Relaxed crystal structures

CsErCdTe3 (Cmcm), relaxed in PBE:
{"group": "Cmcm", "cell": {"a": 4.524, "b": 17.39, "c": 11.829}, "sites": [["Cs", "4c", 0, 0.2485, 0.25], ["Er", "4a", 0, 0, 0], ["Cd", "4c", 0, 0.5372, 0.25], ["Te", "4c", 0, 0.9352, 0.25], ["Te", "8f", 0, 0.3812, 0.5451]]}

CsNdTe2 (R-3m), relaxed in PBE:
{"group": "R-3m", "cell": {"a": 4.678, "c": 26.849}, "sites": [["Cs", "3a", 0, 0, 0], ["Nd", "3b", 0, 0, 0.5], ["Te", "6c", 0, 0, 0.2317]]}

CsAuTe (Pmma), relaxed in PBE:
{"group": "Pmma", "cell": {"a": 7.812, "b": 5.568, "c": 6.259}, "sites": [["Cs", "2f", 0.25, 0.5, 0.7387], ["Au", "2a", 0, 0, 0], ["Te", "2e", 0.25, 0, 0.2779]]}

Cs2PtTe2 (Immm), relaxed in PBE:
{"group": "Immm", "cell": {"a": 4.105, "b": 8.47, "c": 11.412}, "sites": [["Cs", "4j", 0.5, 0, 0.2997], ["Pt", "2a", 0, 0, 0], ["Te", "4h", 0, 0.2959, 0.5]]}

Cs2Ag2ZrTe4 (P42/mcm), relaxed in PBE:
{"group": "P4_2/mcm", "cell": {"a": 6.654, "c": 15.614}, "sites": [["Cs", "4j", 0.2563, 0.2563, 0.5], ["Zr", "2b", 0, 0, 0.25], ["Ag", "4e", 0, 0.5, 0.25], ["Te", "8o", 0.2389, 0.2389, 0.1463]]}

Cs2ZrTe3 (Cmcm), relaxed in PBE:
{"group": "Cmcm", "cell": {"a": 14.205, "b": 10.255, "c": 7.713}, "sites": [["Cs", "8g", 0.3456, 0.1668, 0.25], ["Zr", "4c", 0, 0.0819, 0.25], ["Te", "8e", 0.1394, 0, 0], ["Te", "4c", 0, 0.3462, 0.25]]}

Cs2ZrTe2S (Cmcm), relaxed in PBE:
{"group": "Cmcm", "cell": {"a": 14.503, "b": 9.298, "c": 7.859}, "sites": [["Cs", "8g", 0.348, 0.1427, 0.25], ["Zr", "4c", 0, 0.0944, 0.25], ["Te", "8e", 0.1358, 0, 0], ["S", "4c", 0, 0.3445, 0.25]]}

CsGaTe2 (C2/c), relaxed in PBE:
{"group": "C2/c", "cell": {"a": 8.574, "b": 13.238, "c": 6.799, "beta": 114.74}, "sites": [["Cs", "4e", 0, 0.367, 0.25], ["Ga", "4e", 0, 0.9965, 0.25], ["Te", "8f", 0.1851, 0.1106, 0.1045]]}

Cs4TiTe4 (P-421c), relaxed in PBE:
{"group": "P-42_1c", "cell": {"a": 10.155, "c": 9.115}, "sites": [["Cs", "8e", 0.4201, 0.2036, 0.9615], ["Ti", "2a", 0, 0, 0], ["Te", "8e", 0.0757, 0.2036, 0.1591]]}

Cs2Ag2TiTe4 (P42/mcm), relaxed in PBE:
{"group": "P4_2/mcm", "cell": {"a": 6.599, "c": 15.406}, "sites": [["Cs", "4j", 0.2599, 0.2599, 0.5], ["Ti", "2b", 0, 0, 0.25], ["Ag", "4e", 0, 0.5, 0.25], ["Te", "8o", 0.2284, 0.2284, 0.1472]]}

Cs2Ag2TiTe4 (C222), relaxed in PBE:
{"group": "C222", "cell": {"a": 6.622, "b": 15.358, "c": 6.597}, "sites": [["Cs", "4k", 0.25, 0.25, 0.7389], ["Ti", "2a", 0, 0, 0], ["Ag", "2b", 0, 0.5, 0], ["Ag", "2d", 0, 0, 0.5], ["Te", "8l", 0.2292, 0.1027, 0.2284]]}

Cs2Ag2TiTe4 (P42/nnm), relaxed in PBE:
{"group": "P4_2/nnm", "origin": 1, "cell": {"a": 6.609, "c": 15.418}, "sites": [["Cs", "4f", 0.75, 0.75, 0.75], ["Ti", "2a", 0, 0, 0], ["Ag", "4c", 0, 0.5, 0], ["Te", "8m", 0.2292, 0.2292, 0.1022]]}

Cs2Ag2ZrTe4 (C222), relaxed in PBE:
{"group": "C222", "cell": {"a": 6.665, "b": 15.556, "c": 6.656}, "sites": [["Cs", "4k", 0.25, 0.25, 0.7429], ["Zr", "2a", 0, 0, 0], ["Ag", "2b", 0, 0.5, 0], ["Ag", "2d", 0, 0, 0.5], ["Te", "8l", 0.2394, 0.1039, 0.2388]]}
